Relaxed structures from a DFT study of an O vacancy holding one H in amorphous In-Ga-Zn oxide (In:Ga:Zn = 2:1:3)

They can include metastable forms and reference structures, such as a clean host or a free molecule. Learned potentials proposed many of the starting structures, and made any amorphous part.

A periodic cell (Ga12HIn24O89Zn36, charge +1), relaxed in HSE06:
162
Lattice="12.5601 0 0 0 12.5601 0 0 0 12.5601" pbc="T T T"
O 3.023 0.68 0.096
O 12.482 1.438 0.166
O 0.844 11.146 0.204
In 8.477 2.648 0.344
Zn 10.655 5.108 0.436
O 5.594 2.268 0.473
O 8.765 4.886 0.502
Zn 2.856 8.412 0.467
In 9.203 9.775 0.454
Ga 6.004 0.496 0.692
In 3.119 11.356 0.918
In 3.514 2.642 1.006
O 7.751 0.725 1.055
O 10.248 11.683 1.073
Zn 12.371 7.865 1.189
O 7.102 9.996 1.156
O 10.207 1.786 1.325
O 1.397 3.252 1.358
O 3.688 4.85 1.536
O 11.888 5.988 1.528
O 6.629 6.562 1.511
In 1.58 5.383 1.726
O 1.667 7.448 1.787
Zn 12.158 11.161 1.759
O 5.077 11.933 1.817
O 2.852 9.747 2.016
Ga 9.107 0.264 2.179
In 12.322 2.115 2.226
Ga 7.709 5.2 2.212
Zn 7.359 8.21 2.185
O 7.901 3.32 2.337
O 9.283 8.79 2.276
Zn 4.979 5.97 2.431
O 12.262 9.334 2.527
Ga 6.333 10.881 2.817
O 12.311 0.125 2.944
O 4.263 2.185 2.978
Zn 6.12 3.007 3.237
Zn 10.929 5.697 3.193
O 8.988 6.043 3.186
O 8 11.623 3.314
O 11.379 3.727 3.352
Ga 10.694 8.886 3.431
Zn 9.466 3.078 3.646
O 6.205 4.913 3.642
In 1.693 9.171 3.584
O 6.471 9.208 3.691
O 9.464 1.092 3.826
Zn 2.935 3.304 3.922
O 1.754 4.9 3.876
O 1.204 2.172 4.003
Zn 4.247 0.572 4.068
O 4.338 6.865 4.084
Zn 10.788 12.31 4.217
O 11.038 7.308 4.324
Zn 4.677 8.794 4.362
H 3.424 9.781 4.374
O 5.562 11.843 4.407
O 10.436 10.395 4.485
In 1.056 0.17 4.726
Zn 8.485 10.14 4.652
O 0.956 10.691 4.747
Zn 2.59 6.342 4.819
O 6.958 2.364 4.872
In 7.398 0.317 5.049
In 0.247 3.753 5.028
In 8.755 6.392 5.183
O 9.308 4.256 5.304
O 1.656 7.927 5.335
O 2.948 0.497 5.504
O 4.11 3.602 5.508
In 5.293 5.51 5.475
Zn 12.375 7.425 5.723
O 8.764 8.478 5.735
Zn 11.981 10.454 5.909
O 11.824 12.45 5.861
Zn 8.338 2.814 6.216
O 12.383 5.536 6.213
O 7.44 10.973 6.193
Zn 5.635 2.678 6.344
O 6.898 6.6 6.285
O 11.551 2.761 6.425
O 4.898 9.228 6.369
Zn 5.261 11.369 6.365
Zn 2.994 2.213 6.504
O 8.768 0.913 6.554
In 6.892 8.751 6.619
O 5.809 0.837 6.704
Zn 10.631 1.106 6.73
O 1.49 3.428 6.85
O 3.475 6.259 6.751
O 11.708 8.843 6.939
In 10.608 4.501 7.078
O 9.495 6.26 7.217
In 3.089 8.375 7.267
O 5.908 4.384 7.449
Zn 9.944 8.188 7.362
In 1.331 5.352 7.744
Zn 8.304 11.852 7.732
O 1.946 10.059 7.832
O 8.714 3.574 7.985
Zn 4.256 4.976 8.136
In 7.724 5.457 8.207
In 2.522 12.03 8.204
O 2.982 1.5 8.252
In 0.307 2.35 8.298
O 4.69 11.539 8.31
O 0.49 0.226 8.371
Zn 0.393 9.033 8.443
O 10.128 11.393 8.416
O 7.289 9.497 8.489
Zn 5.718 0.731 8.61
O 1.386 7.277 8.591
O 12.025 4.385 8.745
O 10.759 1.611 8.785
Zn 5.473 9.965 9.084
O 7.616 0.418 9.189
O 2.76 4.716 9.195
O 3.996 8.62 9.172
Ga 11.435 12.485 9.175
O 9.586 8.442 9.291
In 8.806 2.155 9.557
O 6.839 6.76 9.589
Ga 10.112 10.149 9.735
Zn 3.087 2.771 9.768
O 11.946 9.87 9.873
O 9.219 5.368 9.995
Ga 7.757 8.434 10.021
O 5.012 1.835 10.055
Ga 11.011 5.017 10.163
O 1.169 2.21 10.306
O 2.638 11.786 10.336
Zn 5.022 7.466 10.444
Zn 2.974 9.764 10.423
O 11.877 6.555 10.683
In 1.507 6.788 10.665
O 6.169 9.054 10.78
Zn 4.243 0.237 10.933
O 7.557 3.094 11.041
Zn 10.399 7.648 11.03
Zn 7.896 12.246 10.992
O 11.689 12.209 10.976
O 8.918 10.559 11.082
Ga 5.642 3.11 11.307
In 1.164 0.319 11.417
O 9.304 1.122 11.38
O 1.478 8.783 11.376
O 5.741 4.981 11.458
In 7.682 5.733 11.458
O 3.601 3.363 11.607
O 11.201 3.89 11.623
O 3.526 7.073 11.598
Ga 0.035 9.919 11.599
O 5.99 12.107 11.646
O 8.563 7.758 11.687
In 0.653 3.408 11.893
O 1.487 5.288 12.085
Zn 3.832 5.252 12.099
O 3.919 9.99 12.144
Zn 5.838 10.133 12.295
Ga 10.785 0.631 12.381
O 11.234 8.94 12.444
